Relaxed surfaces of Pb2O3 (R-3)

Miller indices refer to the conventional cell with roughly a = 5.7 Å, c = 17.5 Å. A slab's termination, or an adsorbate's site, needn't be the most stable one. Unless it was free, the lattice is the bulk crystal's, which may come from another functional.

A (0001) slab (12 O and 8 Pb atoms), relaxed in r2SCAN:
20
Lattice="5.6317 0 0 -2.8158 4.8772 0 0 0 26.1238" pbc="T T F"
Pb 0 0 7.526
O 1.968 0.007 8.607
O 4.642 1.701 8.607
O 1.837 3.169 8.607
Pb 2.816 1.626 9.801
Pb 0 3.251 9.769
O 0.993 1.737 10.979
O -1.808 3.149 10.979
O 0.815 4.868 10.979
Pb 0 0 12.048
Pb 0 3.251 14.076
O 1.808 0.103 15.144
O 4.639 1.514 15.144
O 2.001 3.26 15.144
Pb 2.816 1.626 16.323
Pb 0 0 16.355
O 3.794 0.082 17.517
O 0.99 1.55 17.517
O 3.663 3.245 17.517
Pb 0 3.251 18.598

A (0001) slab with OH added as an adsorbate (1 H, 13 O and 8 Pb atoms, net moment 0.8 μB), relaxed in r2SCAN with the first 14 atoms held:
22
Lattice="5.6317 0 0 -2.8158 4.8772 0 0 0 26.1238" pbc="T T F"
Pb 0 0 6.276
O 1.968 0.007 7.357
O 4.642 1.701 7.357
O 1.837 3.169 7.357
Pb 0 3.251 8.519
Pb 2.816 1.626 8.551
O 0.993 1.737 9.729
O -1.808 3.149 9.729
O 0.815 4.868 9.729
Pb 0 0 10.798
Pb 0 3.251 12.826
O 1.808 0.103 13.894
O 4.639 1.514 13.894
O 2.001 3.26 13.894
Pb 0 0 15.108
Pb 2.816 1.626 15.076
O 3.828 0.136 16.3
O 1.008 1.519 16.291
O 3.601 3.241 16.299
Pb 0.01 3.233 17.266
O 0.265 2.767 19.356
H -0.127 3.486 19.872

A (0001) slab with OH added as an adsorbate (1 H, 13 O and 8 Pb atoms, net moment 1 μB), relaxed in HSE06+D4 with the first 14 atoms held:
22
Lattice="5.6317 0 0 -2.8158 4.8772 0 0 0 26.1238" pbc="T T F"
Pb 0 0 6.276
O 1.968 0.007 7.357
O 4.642 1.701 7.357
O 1.837 3.169 7.357
Pb 0 3.251 8.519
Pb 2.816 1.626 8.551
O 0.993 1.737 9.729
O -1.808 3.149 9.729
O 0.815 4.868 9.729
Pb 0 0 10.798
Pb 0 3.251 12.826
O 1.808 0.103 13.894
O 4.639 1.514 13.894
O 2.001 3.26 13.894
Pb 2.817 1.624 15.046
Pb -2.816 4.876 15.082
O 3.818 0.111 16.228
O 0.998 1.541 16.214
O 3.61 3.24 16.23
Pb 0.022 3.237 17.231
O 0.697 2.856 19.263
H 0.25 3.491 19.837

A (0001) slab (12 O and 8 Pb atoms), relaxed in HSE06+D4 with the first 14 atoms held:
20
Lattice="5.6317 0 0 -2.8158 4.8772 0 0 0 26.1238" pbc="T T F"
Pb 0 0 6.276
O 1.968 0.007 7.357
O 4.642 1.701 7.357
O 1.837 3.169 7.357
Pb 0 3.251 8.519
Pb 2.816 1.626 8.551
O 0.993 1.737 9.729
O -1.808 3.149 9.729
O 0.815 4.868 9.729
Pb 0 0 10.798
Pb 0 3.251 12.826
O 1.808 0.103 13.894
O 4.639 1.514 13.894
O 2.001 3.26 13.894
Pb 2.816 1.626 15.044
Pb 0 0 15.077
O 3.796 0.085 16.214
O 0.992 1.547 16.214
O 3.66 3.245 16.214
Pb 0 3.251 17.28
